Relaxed structures from a DFT study of interstitial Ti at the 30° Shockley partial in Si (Fd-3m)

They can include metastable forms and reference structures, such as a clean host or a free molecule. Learned potentials proposed many of the starting structures, and made any amorphous part.

The defect in the perfect supercell (Si576Ti, charge +2, net moment 2 μB), relaxed in r2SCAN:
577
Lattice="20.0042 -18.8602 0 20.0042 18.8602 0 0 0 15.3993" pbc="T T T"
Si 20.003 -16.501 0
Si 22.226 -15.718 0
Si 15.558 -13.356 0
Si 22.222 -13.36 0
Si 17.781 -12.572 0
Si 24.445 -12.576 0.002
Si 11.114 -10.215 -0.001
Si 17.779 -10.215 -0.001
Si 24.433 -10.219 0.002
Si 13.336 -9.43 0
Si 20.001 -9.429 0
Si 26.651 -9.421 0.023
Si 13.335 -7.073 0
Si 20 -7.072 0
Si 26.66 -7.066 -0.001
Si 8.892 -6.288 0
Si 15.558 -6.287 0
Si 22.222 -6.284 0
Si 28.886 -6.282 0.016
Si 8.891 -3.931 0
Si 15.558 -3.93 0
Si 22.222 -3.927 0
Si 35.569 -3.92 0.008
Si 4.448 -3.144 0
Si 11.113 -3.147 0
Si 17.78 -3.144 0
Si 24.444 -3.139 0.001
Si 31.1 -3.121 0.028
Si 4.444 -0.787 0
Si 11.113 -0.79 0
Si 17.782 -0.787 0
Si 24.447 -0.783 0
Si 31.115 -0.762 0.004
Si 37.788 -0.781 0.001
Si 0.003 0.001 0
Si 6.667 -0.005 0
Si 13.336 -0.008 0
Si 20.003 -0.001 0
Si 26.668 0.004 0.001
Si 33.343 0.007 0.003
Si 13.337 2.349 0.002
Si 6.663 2.352 0.001
Si 20.006 2.356 0
Si 26.671 2.361 0
Si 33.341 2.365 0
Si 8.887 3.131 0
Si 15.56 3.131 0.001
Si 22.228 3.143 0
Si 28.893 3.147 0.001
Si 35.565 3.147 0.001
Si 8.881 5.488 0.006
Si 15.57 5.489 0.003
Si 22.23 5.5 0
Si 28.895 5.504 0
Si 11.111 6.248 0
Si 17.789 6.281 -0.001
Si 24.452 6.287 0
Si 31.118 6.288 0
Si 11.085 8.598 0.049
Si 17.797 8.637 0.002
Si 24.453 8.644 0
Si 20.017 9.432 0
Si 26.675 9.43 0
Si 13.344 11.829 0.012
Si 20.011 11.788 0.002
Si 26.674 11.787 0
Si 22.233 12.575 0
Si 22.23 14.932 0
Si 17.79 15.721 0.001
Si 13.378 9.363 0.075
Si 18.893 -15.715 1.925
Si 18.891 -13.358 1.925
Si 25.555 -13.364 1.926
Si 14.448 -12.571 1.925
Si 21.113 -12.573 1.925
Si 14.447 -10.214 1.924
Si 21.109 -10.216 1.925
Si 27.772 -10.224 1.933
Si 10.003 -9.43 1.925
Si 16.669 -9.429 1.925
Si 23.33 -9.428 1.929
Si 29.988 -9.42 1.948
Si 10.002 -7.073 1.925
Si 16.669 -7.072 1.924
Si 23.333 -7.071 1.924
Si 29.998 -7.068 1.935
Si 12.225 -6.288 1.925
Si 18.89 -6.286 1.925
Si 25.555 -6.281 1.929
Si 32.216 -6.281 1.938
Si 5.558 -3.93 1.925
Si 12.224 -3.931 1.925
Si 18.891 -3.929 1.925
Si 25.555 -3.924 1.926
Si 32.235 -3.919 1.931
Si 7.78 -3.146 1.925
Si 14.447 -3.146 1.925
Si 21.112 -3.142 1.925
Si 27.777 -3.139 1.929
Si 34.456 -3.135 1.93
Si 1.113 -0.784 1.925
Si 7.778 -0.789 1.925
Si 14.448 -0.789 1.925
Si 21.114 -0.785 1.925
Si 27.781 -0.781 1.924
Si 34.455 -0.777 1.927
Si 3.336 0 1.925
Si 10.001 -0.006 1.925
Si 16.67 -0.005 1.925
Si 23.336 0.002 1.925
Si 30.001 0.01 1.931
Si 36.678 0.005 1.926
Si 3.332 2.357 1.925
Si 9.999 2.352 1.926
Si 16.674 2.352 1.927
Si 23.339 2.358 1.925
Si 30.006 2.367 1.926
Si 36.675 2.362 1.925
Si 5.554 3.14 1.926
Si 12.224 3.13 1.926
Si 18.895 3.14 1.925
Si 25.56 3.145 1.925
Si 32.229 3.147 1.926
Si 12.223 5.488 1.933
Si 18.899 5.497 1.926
Si 25.562 5.502 1.925
Si 32.229 5.505 1.925
Si 7.774 6.28 1.929
Si 14.447 6.264 1.924
Si 21.12 6.286 1.925
Si 27.784 6.288 1.925
Si 21.122 8.643 1.926
Si 27.785 8.645 1.925
Si 16.702 9.44 1.927
Si 23.344 9.431 1.925
Si 16.678 11.795 1.933
Si 23.341 11.788 1.925
Si 18.901 12.58 1.924
Si 25.564 12.573 1.925
Si 18.899 14.936 1.927
Si 21.121 15.72 1.925
Si 14.494 8.625 1.996
Si 20.003 -16.501 3.85
Si 22.226 -15.717 3.85
Si 15.558 -13.357 3.85
Si 22.223 -13.36 3.85
Si 17.781 -12.572 3.85
Si 11.114 -10.215 3.85
Si 17.779 -10.215 3.849
Si 13.336 -9.43 3.85
Si 20 -9.429 3.85
Si 13.336 -7.073 3.85
Si 20.001 -7.072 3.849
Si 8.892 -6.288 3.85
Si 15.558 -6.287 3.849
Si 22.223 -6.285 3.85
Si 8.891 -3.931 3.85
Si 15.558 -3.931 3.85
Si 22.223 -3.928 3.85
Si 4.448 -3.144 3.85
Si 11.113 -3.146 3.849
Si 17.78 -3.144 3.85
Si 4.445 -0.787 3.85
Si 11.113 -0.789 3.85
Si 24.448 -0.783 3.85
Si 31.119 -0.779 3.85
Si 0.003 0.002 3.85
Si 6.668 -0.003 3.85
Si 13.336 -0.006 3.85
Si 20.003 -0.001 3.85
Si 20.006 2.356 3.85
Si 26.672 2.36 3.849
Si 33.341 2.363 3.85
Si 15.558 3.137 3.849
Si 22.228 3.143 3.85
Si 35.564 3.147 3.85
Si 22.23 5.5 3.85
Si 17.786 6.284 3.85
Si 24.452 6.287 3.85
Si 31.118 6.288 3.85
Si 24.453 8.644 3.85
Si 26.675 9.431 3.849
Si 26.673 11.787 3.85
Si 22.231 12.575 3.849
Si 22.23 14.932 3.85
Si 24.445 -12.575 3.85
Si 24.442 -10.218 3.85
Si 26.662 -9.428 3.854
Si 26.665 -7.072 3.851
Si 28.885 -6.28 3.857
Si 28.892 -3.924 3.851
Si 35.569 -3.922 3.853
Si 24.445 -3.14 3.851
Si 31.113 -3.137 3.853
Si 17.782 -0.787 3.85
Si 37.788 -0.781 3.85
Si 26.669 0.002 3.85
Si 33.341 0.005 3.851
Si 6.665 2.354 3.85
Si 13.337 2.351 3.852
Si 8.888 3.137 3.85
Si 28.893 3.147 3.852
Si 8.886 5.493 3.853
Si 15.565 5.496 3.855
Si 28.896 5.504 3.85
Si 11.107 6.279 3.852
Si 11.109 8.635 3.857
Si 17.795 8.641 3.858
Si 13.322 9.441 3.869
Si 20.015 9.433 3.851
Si 13.343 11.796 3.857
Si 20.008 11.789 3.85
Si 15.563 12.582 3.853
Si 17.787 15.722 3.85
Si 18.893 -15.715 5.774
Si 18.891 -13.358 5.774
Si 25.556 -13.363 5.774
Si 14.447 -12.572 5.774
Si 21.113 -12.573 5.774
Si 14.447 -10.215 5.774
Si 21.111 -10.216 5.774
Si 27.776 -10.22 5.774
Si 10.003 -9.43 5.774
Si 16.669 -9.429 5.774
Si 23.332 -9.429 5.774
Si 29.996 -9.428 5.774
Si 10.002 -7.073 5.774
Si 16.669 -7.072 5.774
Si 23.333 -7.072 5.774
Si 30.004 -7.072 5.774
Si 12.225 -6.288 5.774
Si 18.891 -6.286 5.774
Si 25.554 -6.283 5.774
Si 32.222 -6.276 5.775
Si 5.558 -3.93 5.774
Si 12.224 -3.931 5.774
Si 18.891 -3.929 5.774
Si 25.557 -3.926 5.774
Si 32.23 -3.92 5.774
Si 7.78 -3.145 5.774
Si 14.447 -3.146 5.774
Si 21.113 -3.142 5.774
Si 27.778 -3.138 5.774
Si 34.453 -3.136 5.774
Si 1.113 -0.784 5.774
Si 7.779 -0.789 5.774
Si 14.448 -0.79 5.774
Si 21.115 -0.785 5.774
Si 27.782 -0.782 5.774
Si 34.454 -0.779 5.774
Si 3.335 0 5.774
Si 10.001 -0.005 5.774
Si 16.669 -0.002 5.774
Si 23.336 0.002 5.774
Si 30.005 0.003 5.774
Si 36.677 0.005 5.774
Si 3.332 2.357 5.774
Si 10 2.352 5.774
Si 16.672 2.356 5.774
Si 23.339 2.358 5.774
Si 30.007 2.361 5.774
Si 36.675 2.362 5.774
Si 5.554 3.14 5.774
Si 12.222 3.136 5.774
Si 18.894 3.141 5.774
Si 25.561 3.144 5.774
Si 32.229 3.147 5.774
Si 12.224 5.494 5.774
Si 18.898 5.498 5.775
Si 25.563 5.501 5.774
Si 32.229 5.504 5.774
Si 7.773 6.283 5.774
Si 14.444 6.282 5.774
Si 21.119 6.287 5.774
Si 27.784 6.289 5.774
Si 14.457 8.639 5.774
Si 21.124 8.643 5.774
Si 27.785 8.645 5.774
Si 16.675 9.435 5.775
Si 23.345 9.431 5.774
Si 16.677 11.791 5.775
Si 23.34 11.788 5.775
Si 18.899 12.578 5.775
Si 25.563 12.574 5.775
Si 18.897 14.935 5.774
Si 21.12 15.719 5.774
Si 20.003 -16.501 7.699
Si 22.226 -15.717 7.699
Si 15.558 -13.357 7.699
Si 22.223 -13.36 7.699
Si 17.781 -12.572 7.699
Si 24.445 -12.575 7.698
Si 11.114 -10.215 7.699
Si 17.779 -10.215 7.699
Si 24.442 -10.218 7.698
Si 13.336 -9.43 7.699
Si 20 -9.429 7.698
Si 26.662 -9.429 7.694
Si 13.336 -7.073 7.699
Si 20.001 -7.072 7.7
Si 26.665 -7.072 7.698
Si 8.892 -6.288 7.699
Si 15.558 -6.287 7.699
Si 22.223 -6.284 7.699
Si 28.884 -6.28 7.691
Si 8.891 -3.931 7.699
Si 15.558 -3.93 7.699
Si 22.223 -3.928 7.699
Si 28.892 -3.924 7.697
Si 35.568 -3.922 7.696
Si 4.448 -3.144 7.699
Si 11.113 -3.146 7.699
Si 17.78 -3.144 7.699
Si 24.444 -3.14 7.697
Si 31.113 -3.138 7.696
Si 4.445 -0.787 7.699
Si 11.113 -0.789 7.699
Si 17.782 -0.787 7.698
Si 24.448 -0.783 7.699
Si 31.119 -0.78 7.699
Si 37.788 -0.781 7.698
Si 0.003 0.002 7.699
Si 6.668 -0.003 7.699
Si 13.336 -0.006 7.699
Si 20.003 -0.001 7.699
Si 26.669 0.002 7.699
Si 33.341 0.005 7.698
Si 6.665 2.354 7.699
Si 13.337 2.351 7.697
Si 20.006 2.356 7.699
Si 26.672 2.36 7.7
Si 33.341 2.363 7.699
Si 8.888 3.137 7.698
Si 15.558 3.137 7.7
Si 22.228 3.143 7.699
Si 28.893 3.147 7.697
Si 35.564 3.147 7.699
Si 8.885 5.493 7.696
Si 15.565 5.496 7.694
Si 22.23 5.5 7.699
Si 28.895 5.504 7.699
Si 11.107 6.279 7.696
Si 17.786 6.284 7.7
Si 24.452 6.287 7.699
Si 31.118 6.288 7.699
Si 11.108 8.635 7.691
Si 17.796 8.641 7.691
Si 24.453 8.644 7.699
Si 13.322 9.441 7.678
Si 20.015 9.433 7.698
Si 26.675 9.431 7.7
Si 13.343 11.796 7.693
Si 20.008 11.789 7.699
Si 26.673 11.787 7.699
Si 15.563 12.582 7.696
Si 22.231 12.575 7.7
Si 22.23 14.932 7.699
Si 17.787 15.722 7.699
Si 18.894 -15.715 9.624
Si 18.891 -13.358 9.624
Si 25.554 -13.364 9.622
Si 14.448 -12.571 9.624
Si 21.113 -12.573 9.623
Si 14.447 -10.214 9.624
Si 21.109 -10.216 9.623
Si 27.772 -10.224 9.615
Si 10.003 -9.43 9.624
Si 16.669 -9.429 9.624
Si 23.33 -9.428 9.62
Si 29.988 -9.421 9.601
Si 10.002 -7.073 9.624
Si 16.669 -7.072 9.624
Si 23.333 -7.071 9.624
Si 29.998 -7.069 9.614
Si 12.225 -6.288 9.624
Si 18.89 -6.286 9.624
Si 25.554 -6.281 9.62
Si 32.216 -6.282 9.614
Si 5.558 -3.93 9.624
Si 12.225 -3.931 9.624
Si 18.891 -3.929 9.624
Si 25.555 -3.924 9.623
Si 32.235 -3.92 9.617
Si 7.78 -3.146 9.624
Si 14.447 -3.146 9.624
Si 21.112 -3.142 9.623
Si 27.776 -3.139 9.62
Si 34.456 -3.135 9.619
Si 1.113 -0.784 9.623
Si 7.778 -0.789 9.624
Si 14.448 -0.789 9.623
Si 21.115 -0.785 9.624
Si 27.781 -0.781 9.625
Si 34.455 -0.777 9.622
Si 3.336 0 9.624
Si 10.001 -0.006 9.624
Si 16.67 -0.005 9.623
Si 23.336 0.002 9.624
Si 30.001 0.01 9.617
Si 36.678 0.005 9.623
Si 3.332 2.357 9.623
Si 10 2.352 9.622
Si 16.674 2.352 9.622
Si 23.339 2.359 9.624
Si 30.005 2.367 9.623
Si 36.675 2.362 9.624
Si 5.554 3.14 9.623
Si 12.224 3.13 9.622
Si 18.895 3.14 9.624
Si 25.56 3.145 9.624
Si 32.229 3.147 9.623
Si 12.223 5.488 9.615
Si 18.899 5.498 9.623
Si 25.562 5.502 9.624
Si 32.229 5.505 9.624
Si 7.774 6.28 9.619
Si 14.447 6.265 9.625
Si 21.12 6.286 9.624
Si 27.784 6.288 9.624
Si 14.495 8.625 9.55
Si 21.122 8.643 9.623
Si 27.785 8.645 9.624
Si 16.703 9.44 9.622
Si 23.343 9.431 9.624
Si 16.677 11.795 9.617
Si 23.341 11.788 9.624
Si 18.901 12.58 9.626
Si 25.564 12.573 9.624
Si 18.899 14.936 9.622
Si 21.121 15.72 9.624
Si 20.003 -16.501 11.549
Si 22.226 -15.718 11.548
Si 15.558 -13.356 11.549
Si 22.222 -13.36 11.549
Si 17.781 -12.572 11.549
Si 24.445 -12.576 11.546
Si 11.114 -10.215 11.549
Si 17.779 -10.215 11.549
Si 24.432 -10.219 11.546
Si 13.336 -9.43 11.549
Si 20.001 -9.428 11.549
Si 26.651 -9.421 11.525
Si 13.335 -7.073 11.549
Si 20 -7.071 11.549
Si 26.659 -7.066 11.55
Si 8.892 -6.288 11.549
Si 15.558 -6.287 11.549
Si 22.222 -6.284 11.548
Si 28.886 -6.282 11.533
Si 8.891 -3.931 11.549
Si 15.558 -3.93 11.549
Si 22.223 -3.927 11.549
Si 35.569 -3.92 11.541
Si 4.448 -3.144 11.549
Si 11.113 -3.147 11.549
Si 17.78 -3.144 11.549
Si 24.444 -3.139 11.548
Si 31.099 -3.12 11.519
Si 4.444 -0.787 11.549
Si 11.113 -0.79 11.548
Si 17.782 -0.787 11.549
Si 24.447 -0.782 11.549
Si 31.115 -0.761 11.544
Si 37.788 -0.781 11.548
Si 0.003 0.001 11.549
Si 6.667 -0.005 11.549
Si 13.336 -0.008 11.549
Si 20.003 -0.001 11.549
Si 26.668 0.004 11.548
Si 33.343 0.007 11.546
Si 13.338 2.349 11.547
Si 6.663 2.352 11.548
Si 20.006 2.356 11.549
Si 26.671 2.361 11.549
Si 33.341 2.366 11.548
Si 8.887 3.131 11.548
Si 15.56 3.131 11.547
Si 22.228 3.143 11.549
Si 28.893 3.147 11.549
Si 35.565 3.147 11.548
Si 8.88 5.488 11.543
Si 15.57 5.489 11.546
Si 22.23 5.5 11.549
Si 28.895 5.504 11.549
Si 11.111 6.248 11.549
Si 17.789 6.281 11.55
Si 24.452 6.287 11.549
Si 31.118 6.288 11.549
Si 11.086 8.598 11.499
Si 17.797 8.637 11.547
Si 24.453 8.644 11.549
Si 13.379 9.359 11.473
Si 20.016 9.432 11.549
Si 26.675 9.43 11.549
Si 13.343 11.826 11.54
Si 20.011 11.788 11.548
Si 26.674 11.787 11.549
Si 22.233 12.575 11.549
Si 22.23 14.932 11.549
Si 17.791 15.72 11.548
Si 28.884 -3.92 11.55
Si 15.576 12.578 11.554
Si 18.896 -15.713 13.474
Si 18.891 -13.356 13.474
Si 25.549 -13.364 13.474
Si 14.448 -12.572 13.474
Si 21.114 -12.572 13.474
Si 14.447 -10.215 13.474
Si 21.11 -10.215 13.474
Si 27.695 -10.236 13.474
Si 29.917 -9.498 13.474
Si 10.003 -9.43 13.474
Si 16.669 -9.429 13.474
Si 23.332 -9.427 13.474
Si 10.002 -7.073 13.474
Si 16.668 -7.072 13.474
Si 23.33 -7.071 13.474
Si 29.991 -7.031 13.474
Si 12.225 -6.288 13.474
Si 18.89 -6.286 13.474
Si 25.551 -6.28 13.474
Si 32.226 -6.12 13.477
Si 5.558 -3.93 13.474
Si 12.224 -3.931 13.474
Si 18.89 -3.929 13.474
Si 25.553 -3.923 13.474
Si 32.23 -3.784 13.472
Si 7.78 -3.146 13.474
Si 14.447 -3.147 13.474
Si 21.112 -3.142 13.474
Si 27.774 -3.136 13.474
Si 34.487 -3.12 13.474
Si 1.113 -0.784 13.474
Si 7.778 -0.789 13.474
Si 14.448 -0.79 13.474
Si 21.114 -0.785 13.474
Si 27.779 -0.778 13.474
Si 34.459 -0.761 13.474
Si 3.336 0 13.474
Si 10.001 -0.008 13.474
Si 16.67 -0.004 13.474
Si 23.336 0.002 13.474
Si 30.001 0.007 13.474
Si 36.685 0.01 13.474
Si 9.998 2.349 13.474
Si 3.331 2.357 13.474
Si 16.674 2.353 13.474
Si 23.338 2.359 13.474
Si 30.005 2.365 13.474
Si 36.676 2.366 13.474
Si 5.555 3.138 13.474
Si 12.224 3.124 13.474
Si 18.895 3.139 13.474
Si 25.56 3.145 13.474
Si 32.229 3.146 13.474
Si 12.225 5.479 13.474
Si 18.9 5.496 13.474
Si 25.562 5.502 13.474
Si 32.229 5.504 13.474
Si 14.448 6.249 13.474
Si 7.776 6.264 13.474
Si 21.121 6.286 13.474
Si 27.784 6.288 13.474
Si 14.505 8.599 13.473
Si 21.124 8.642 13.474
Si 27.785 8.645 13.474
Si 16.701 9.44 13.475
Si 23.344 9.431 13.474
Ti 12.224 10.24 13.473
Si 16.687 11.792 13.475
Si 23.342 11.787 13.474
Si 18.908 12.579 13.474
Si 25.564 12.573 13.474
Si 18.899 14.935 13.474
Si 21.122 15.719 13.474
Si 28.884 -3.92 15.398
Si 15.578 12.578 15.396
